Relaxed crystal structures

Lu6N5 (C2/m), relaxed in r2SCAN:
{"group": "C2/m", "cell": {"a": 5.82, "b": 10.072, "c": 5.82, "beta": 109.59}, "sites": [["Lu", "4i", 0.2405, 0, 0.7603], ["Lu", "8j", 0.2424, 0.173, 0.247], ["N", "2a", 0, 0, 0], ["N", "4g", 0, 0.3323, 0], ["N", "4h", 0, 0.1667, 0.5]]}

TiN (Fm-3m), relaxed in LDA:
{"group": "Fm-3m", "cell": {"a": 4.172}, "sites": [["Ti", "4a", 0, 0, 0], ["N", "4b", 0.5, 0.5, 0.5]]}

FeN (F-43m), no spin, relaxed in r2SCAN:
{"group": "F-43m", "cell": {"a": 4.194}, "sites": [["Fe", "4a", 0, 0, 0], ["N", "4c", 0.25, 0.25, 0.25]]}

CoN (F-43m), no spin, relaxed in r2SCAN:
{"group": "F-43m", "cell": {"a": 4.214}, "sites": [["Co", "4a", 0, 0, 0], ["N", "4c", 0.25, 0.25, 0.25]]}
